Relaxed crystal structures

TaNiSn (F-43m), relaxed in r2SCAN:
{"group": "F-43m", "cell": {"a": 5.959}, "sites": [["Ta", "4a", 0, 0, 0], ["Ni", "4c", 0.25, 0.25, 0.25], ["Sn", "4b", 0.5, 0.5, 0.5]]}

Ta6Ni7Sn7 (R3), relaxed in r2SCAN:
{"group": "R3", "cell": {"a": 11.085, "c": 10.272}, "sites": [["Ta", "9b", 0.4259, 0.1382, 0], ["Ta", "9b", 0.5714, 0.8572, 0.0006], ["Ni", "3a", 0, 0, 0.2665], ["Ni", "9b", 0.4106, 0.1297, 0.2424], ["Ni", "9b", 0.5735, 0.8604, 0.2519], ["Sn", "3a", 0, 0, 0.5078], ["Sn", "9b", 0.4425, 0.1593, 0.489], ["Sn", "9b", 0.5601, 0.848, 0.5073]]}
